Relaxed structures: In2SnO5

Films of In2SnO5 with (001) faces were cut to different thicknesses. Each has the bulk's composition, and bare surfaces. Indices refer to the conventional cell of the ordered crystal (Cmcm). The in-plane lattice was held at the bulk's, and all atoms relaxed.

In2SnO5 (Cmcm), relaxed in PBEsol:
{"group": "Cmcm", "cell": {"a": 4.029, "b": 10.749, "c": 10.496}, "sites": [["In", "8f", 0, 0.1382, 0.0667], ["O", "4c", 0, 0.2535, 0.25], ["O", "8f", 0, 0.05, 0.6154], ["O", "8f", 0, 0.2989, 0.5861], ["Sn", "4c", 0, 0.1818, 0.75]]}

In2SnO5 (Cmcm), relaxed in r2SCAN+rVV10:
{"group": "Cmcm", "cell": {"a": 4.007, "b": 10.704, "c": 10.473}, "sites": [["In", "8f", 0, 0.1379, 0.0669], ["O", "4c", 0, 0.255, 0.25], ["O", "8f", 0, 0.0503, 0.6159], ["O", "8f", 0, 0.2997, 0.5864], ["Sn", "4c", 0, 0.1821, 0.75]]}

The (001) surface of In2SnO5 (Cmcm), 5.2 Å film, relaxed in HSE06:
8
Lattice="5.7181 0.0056 0 -1.4037 3.7471 0 0 0 16.8477" pbc="T T F"
O 3.089 1.157 6.827
In 2.978 3.252 6.802
O 0.5 0.187 6.923
Sn 1.691 0.634 8.424
O 1.626 2.746 8.424
O 0.5 0.187 9.925
O 3.089 1.157 10.021
In 2.978 3.252 10.045

The (001) surface of In2SnO5 (Cmcm), 5.2 Å film, relaxed in PBEsol:
8
Lattice="5.7396 -0.0011 0 -1.4134 3.773 0 0 0 16.8477" pbc="T T F"
O 3.097 1.16 6.839
In 2.99 3.271 6.823
O 0.514 0.193 6.883
Sn 1.685 0.631 8.424
O 1.609 2.754 8.424
O 0.514 0.193 9.965
O 3.097 1.16 10.008
In 2.99 3.271 10.024

The (001) surface of In2SnO5 (Cmcm), 5.2 Å film, relaxed in r2SCAN:
8
Lattice="5.7277 0.0001 0 -1.4097 3.763 0 0 0 16.8477" pbc="T T F"
O 3.098 1.161 6.838
In 2.978 3.261 6.808
O 0.507 0.19 6.906
Sn 1.69 0.633 8.424
O 1.61 2.749 8.424
O 0.507 0.19 9.942
O 3.098 1.161 10.01
In 2.978 3.261 10.04

The (001) surface of In2SnO5 (Cmcm), 5.2 Å film, relaxed in r2SCAN+rVV10:
8
Lattice="5.715 0.0013 0 -1.4058 3.7527 0 0 0 16.8477" pbc="T T F"
O 3.092 1.158 6.841
In 2.972 3.253 6.81
O 0.508 0.19 6.903
Sn 1.685 0.631 8.424
O 1.604 2.741 8.424
O 0.508 0.19 9.944
O 3.092 1.158 10.007
In 2.972 3.253 10.038

The (001) surface of In2SnO5 (Cmcm), 10.5 Å film, relaxed in HSE06:
16
Lattice="5.7181 0.0056 0 -1.4037 3.7471 0 0 0 22.0963" pbc="T T F"
O 0.882 0.331 6.792
O 3.51 1.315 7.097
In 3.383 3.404 7.113
Sn 1.957 0.733 8.362
O 1.832 2.823 8.534
O 0.468 0.175 9.698
O 3.01 1.128 10.201
In 2.938 3.237 10.483
In 1.376 0.516 11.613
O 1.304 2.625 11.895
O 3.846 3.577 12.399
O 2.482 0.93 13.563
Sn 2.357 3.02 13.734
In 0.931 0.349 14.983
O 0.805 2.438 14.999
O 3.432 3.422 15.304

The (001) surface of In2SnO5 (Cmcm), 10.5 Å film, relaxed in PBEsol:
16
Lattice="5.7396 -0.0011 0 -1.4134 3.773 0 0 0 22.0963" pbc="T T F"
O 1.112 0.417 6.746
O 3.794 1.421 7.287
In 3.671 3.527 7.357
Sn 2.143 0.803 8.353
O 1.949 2.881 8.587
O 0.464 0.174 9.602
O 3.057 1.145 10.269
In 2.967 3.263 10.548
In 1.36 0.509 11.548
O 1.269 2.627 11.828
O 3.863 3.598 12.494
O 2.377 0.891 13.509
Sn 2.183 2.969 13.743
In 0.655 0.245 14.739
O 0.533 2.351 14.81
O 3.214 3.355 15.35

The (001) surface of In2SnO5 (Cmcm), 10.5 Å film, relaxed in r2SCAN:
16
Lattice="5.7277 0.0001 0 -1.4097 3.763 0 0 0 22.0963" pbc="T T F"
O 1.071 0.401 6.758
O 3.737 1.4 7.265
In 3.605 3.496 7.294
Sn 2.098 0.786 8.362
O 1.913 2.862 8.577
O 0.465 0.174 9.619
O 3.046 1.141 10.256
In 2.957 3.253 10.53
In 1.361 0.51 11.566
O 1.272 2.622 11.84
O 3.853 3.589 12.477
O 2.406 0.901 13.519
Sn 2.22 2.977 13.735
In 0.713 0.267 14.802
O 0.581 2.363 14.832
O 3.247 3.362 15.339

The (001) surface of In2SnO5 (Cmcm), 10.5 Å film, relaxed in r2SCAN+rVV10:
16
Lattice="5.715 0.0013 0 -1.4058 3.7527 0 0 0 22.0963" pbc="T T F"
O 1.11 0.416 6.758
O 3.779 1.415 7.309
In 3.647 3.506 7.342
Sn 2.125 0.796 8.366
O 1.925 2.861 8.594
O 0.463 0.173 9.603
O 3.05 1.142 10.271
In 2.955 3.247 10.543
In 1.354 0.507 11.553
O 1.26 2.612 11.825
O 3.846 3.581 12.493
O 2.384 0.893 13.502
Sn 2.184 2.958 13.73
In 0.662 0.248 14.754
O 0.531 2.338 14.788
O 3.199 3.338 15.338

The (001) surface of In2SnO5 (Cmcm), 15.7 Å film, relaxed in HSE06:
24
Lattice="5.7181 0.0056 0 -1.4037 3.7471 0 0 0 27.3449" pbc="T T F"
O 0.726 0.272 6.79
O 3.345 1.253 7.064
In 3.219 3.343 7.058
Sn 1.803 0.676 8.365
O 1.699 2.773 8.512
O 0.373 0.14 9.72
O 2.871 1.076 10.202
In 2.822 3.194 10.414
In 1.279 0.479 11.695
O 1.196 2.584 11.972
O 3.724 3.532 12.273
O 2.471 0.926 13.672
Sn 2.38 3.028 13.672
O 3.724 3.532 15.072
O 1.196 2.584 15.373
In 1.279 0.479 15.65
In 2.822 3.194 16.931
O 2.871 1.076 17.143
O 0.373 0.14 17.625
O 1.699 2.773 18.833
Sn 1.803 0.676 18.98
O 3.345 1.253 20.281
In 3.219 3.343 20.287
O 0.726 0.272 20.555

The (001) surface of In2SnO5 (Cmcm), 15.7 Å film, relaxed in PBEsol:
24
Lattice="5.7396 -0.0011 0 -1.4134 3.773 0 0 0 27.3449" pbc="T T F"
O 0.787 0.295 6.742
O 3.426 1.283 7.147
In 3.303 3.389 7.159
Sn 1.827 0.684 8.362
O 1.702 2.789 8.529
O 0.339 0.127 9.687
O 2.852 1.068 10.232
In 2.799 3.2 10.424
In 1.255 0.47 11.688
O 1.163 2.587 11.964
O 3.712 3.542 12.275
O 2.429 0.91 13.672
Sn 2.348 3.031 13.672
O 3.712 3.542 15.07
O 1.163 2.587 15.381
In 1.255 0.47 15.657
In 2.799 3.2 16.921
O 2.852 1.068 17.113
O 0.339 0.127 17.658
O 1.702 2.789 18.816
Sn 1.827 0.684 18.983
O 3.426 1.283 20.197
In 3.303 3.389 20.186
O 0.787 0.295 20.603

The (001) surface of In2SnO5 (Cmcm), 15.7 Å film, relaxed in r2SCAN:
24
Lattice="5.7277 0.0001 0 -1.4097 3.763 0 0 0 27.3449" pbc="T T F"
O 0.785 0.294 6.753
In 3.288 3.377 7.136
O 3.422 1.282 7.151
Sn 1.824 0.683 8.364
O 1.692 2.779 8.526
O 0.34 0.128 9.683
O 2.85 1.068 10.23
In 2.796 3.193 10.421
In 1.252 0.469 11.689
O 1.158 2.579 11.97
O 3.703 3.533 12.277
O 2.445 0.916 13.672
Sn 2.346 3.024 13.672
O 3.703 3.533 15.068
O 1.158 2.579 15.375
In 1.252 0.469 15.655
In 2.796 3.193 16.924
O 2.85 1.068 17.115
O 0.34 0.128 17.662
O 1.692 2.779 18.819
Sn 1.824 0.683 18.981
O 3.422 1.282 20.194
In 3.288 3.377 20.209
O 0.785 0.294 20.591

The (001) surface of In2SnO5 (Cmcm), 15.7 Å film, relaxed in r2SCAN+rVV10:
24
Lattice="5.715 0.0013 0 -1.4058 3.7527 0 0 0 27.3449" pbc="T T F"
O 0.815 0.305 6.754
O 3.454 1.294 7.215
In 3.32 3.383 7.194
Sn 1.831 0.686 8.377
O 1.686 2.771 8.549
O 0.32 0.12 9.669
O 2.829 1.06 10.254
In 2.777 3.18 10.434
In 1.232 0.462 11.691
O 1.134 2.564 11.974
O 3.682 3.519 12.283
O 2.424 0.908 13.672
Sn 2.322 3.009 13.672
O 3.682 3.519 15.061
O 1.134 2.564 15.371
In 1.232 0.462 15.654
In 2.777 3.18 16.911
O 2.829 1.06 17.091
O 0.32 0.12 17.676
O 1.686 2.771 18.796
Sn 1.831 0.686 18.968
O 3.454 1.294 20.13
In 3.32 3.383 20.151
O 0.815 0.305 20.591
